Relaxed structures from a DFT study of Al substituting for Ti at the (011) twin boundary in C54 TiSi2

They can include metastable forms and reference structures, such as a clean host or a free molecule. Learned potentials proposed many of the starting structures, and made any amorphous part.

A slab (AlSi128Ti63), relaxed in r2SCAN with the first 40 atoms held:
192
Lattice="9.5577 5.9227 0 -9.5577 5.9227 0 0 0 36.36" pbc="T T F"
Si 0.636 0.672 14.702
Si -5.349 3.63 14.705
Si -0.57 3.63 14.705
Si 4.209 3.63 14.705
Si -4.143 6.595 14.702
Si 0.636 6.595 14.702
Si 5.415 6.595 14.702
Si -0.57 9.553 14.705
Si -2.964 2.669 15.547
Si 1.815 2.669 15.547
Si -6.527 5.633 15.548
Si -1.748 5.633 15.548
Si 3.031 5.633 15.548
Si 7.81 5.633 15.548
Si -2.964 8.592 15.547
Si 1.815 8.592 15.547
Ti -0.604 1.732 16.701
Ti -4.108 4.691 16.7
Ti 0.671 4.692 16.7
Ti 5.45 4.691 16.7
Ti -5.383 7.656 16.701
Ti -0.604 7.655 16.701
Ti 4.175 7.655 16.701
Ti 0.671 10.614 16.7
Si -2.963 2.673 17.856
Si 1.816 2.673 17.856
Si -6.526 5.635 17.856
Si -1.747 5.635 17.856
Si 3.032 5.635 17.856
Si 7.811 5.635 17.856
Si -2.963 8.596 17.856
Si 1.816 8.596 17.856
Si 0.637 0.671 18.694
Si -5.348 3.632 18.695
Si -0.569 3.632 18.695
Si 4.21 3.632 18.695
Si -4.142 6.594 18.694
Si 0.637 6.594 18.694
Si 5.416 6.594 18.694
Si -0.569 9.555 18.695
Si -0.214 3.077 6.498
Si 4.567 3.076 6.499
Si -0.213 9 6.498
Si 4.567 8.998 6.499
Si -5.43 5.338 6.906
Si -0.651 5.34 6.906
Si 4.128 5.339 6.906
Si -0.651 11.262 6.906
Ti -2.95 4.286 7.747
Ti 1.828 4.286 7.747
Ti 6.607 4.286 7.747
Ti 1.828 10.209 7.747
Ti -1.768 1.413 7.801
Ti -6.547 7.335 7.801
Ti -1.768 7.336 7.801
Ti 3.011 7.335 7.801
Si -8.89 6.335 8.734
Si -4.111 6.335 8.734
Si 0.668 6.335 8.734
Si 5.447 6.335 8.734
Si -5.333 3.397 8.818
Si -0.554 3.397 8.818
Si 4.224 3.397 8.818
Si -0.554 9.32 8.818
Si -2.967 2.441 9.727
Si 1.812 2.44 9.727
Si -6.502 5.354 9.725
Si -1.723 5.354 9.726
Si 3.056 5.354 9.725
Si 7.835 5.354 9.726
Si -2.967 8.363 9.727
Si 1.812 8.363 9.727
Ti -0.564 1.477 10.703
Ti -4.131 4.471 10.728
Ti 0.648 4.471 10.728
Ti 5.426 4.471 10.728
Ti -5.343 7.4 10.703
Ti -0.564 7.4 10.703
Ti 4.215 7.4 10.703
Ti 0.648 10.393 10.728
Si -1.753 3.527 11.686
Si 3.026 3.527 11.686
Si -7.726 6.507 11.668
Si -2.948 6.507 11.669
Si 1.831 6.507 11.668
Si 6.61 6.507 11.669
Si -1.753 9.45 11.686
Si 3.026 9.45 11.686
Si 0.622 2.517 12.719
Si -5.333 5.48 12.723
Si -0.554 5.48 12.723
Si 4.225 5.48 12.723
Si -4.157 8.44 12.718
Si 0.621 8.44 12.719
Si 5.4 8.44 12.719
Si -0.554 11.403 12.723
Ti -1.749 1.593 13.67
Ti -2.965 4.553 13.672
Ti 1.814 4.553 13.672
Ti 6.593 4.553 13.672
Ti -6.528 7.516 13.67
Ti -1.749 7.516 13.67
Ti 3.03 7.516 13.671
Ti 1.814 10.476 13.672
Ti -1.745 1.595 19.729
Ti -2.966 4.556 19.729
Ti 1.813 4.556 19.729
Ti 6.592 4.557 19.729
Ti -6.522 7.517 19.728
Ti -1.744 7.517 19.729
Ti 3.035 7.517 19.73
Ti 1.812 10.479 19.727
Si 0.623 2.527 20.682
Si -5.332 5.487 20.682
Si -0.555 5.489 20.682
Si 4.225 5.487 20.683
Si -4.155 8.45 20.683
Si 0.623 8.453 20.683
Si 5.401 8.452 20.685
Si -0.557 11.41 20.677
Si -1.758 3.539 21.727
Si 3.024 3.536 21.724
Si -7.736 6.497 21.717
Si -2.957 6.5 21.721
Si 1.82 6.495 21.72
Si 6.599 6.498 21.722
Si -1.756 9.462 21.724
Si 3.027 9.465 21.719
Ti -0.562 1.495 22.678
Ti -4.15 4.465 22.687
Ti 0.627 4.452 22.675
Ti 5.41 4.455 22.683
Ti -5.338 7.42 22.682
Ti -0.562 7.421 22.683
Ti 4.216 7.422 22.682
Ti 0.626 10.387 22.673
Si -2.949 2.425 23.642
Si 1.822 2.408 23.631
Si -6.541 5.385 23.635
Si -1.762 5.384 23.637
Si 3.025 5.374 23.627
Si 7.799 5.379 23.636
Si -2.946 8.343 23.642
Si 1.824 8.356 23.627
Si 0.627 0.449 24.671
Si -5.332 3.448 24.69
Si -0.56 3.424 24.677
Si 4.215 3.427 24.677
Si -4.155 6.387 24.682
Si 0.648 6.375 24.653
Si 5.422 6.378 24.666
Si -0.554 9.371 24.686
Ti -1.741 1.4 25.648
Ti 1.816 4.329 25.636
Ti -6.548 7.329 25.644
Ti 3.044 7.336 25.607
Ti 6.613 4.333 25.652
Ti -2.947 4.354 25.666
Ti -1.742 7.34 25.651
Ti 1.829 10.26 25.656
Si -0.559 5.229 26.537
Si 0.706 8.204 26.526
Si -5.383 5.28 26.638
Si 4.217 5.297 26.575
Si 5.447 8.224 26.617
Si 0.652 2.295 26.661
Si -4.165 8.28 26.671
Si -0.568 11.189 26.656
Si 1.951 6.216 27.525
Si -3.104 6.282 27.484
Si 3.019 3.3 27.649
Si -7.772 6.211 27.553
Si 6.621 6.252 27.55
Si -1.735 3.284 27.66
Si 3.029 9.184 27.679
Si -1.841 9.356 27.786
Al -0.68 7.117 28.435
Ti -0.587 1.212 28.628
Ti -4.14 4.269 28.566
Ti 0.627 4.318 28.583
Ti 5.279 4.343 28.632
Ti -5.398 7.15 28.6
Ti 4.271 7.152 28.607
Ti 0.622 10.005 28.587
Si 1.691 2.24 29.418
Si -3.009 2.31 29.51
Si 1.721 7.865 29.491
Si -3.306 8.315 29.648
Si 2.615 5.546 29.729
Si -7.445 5.896 29.86
Si 6.933 5.961 29.874
Si -2.747 6.088 29.862
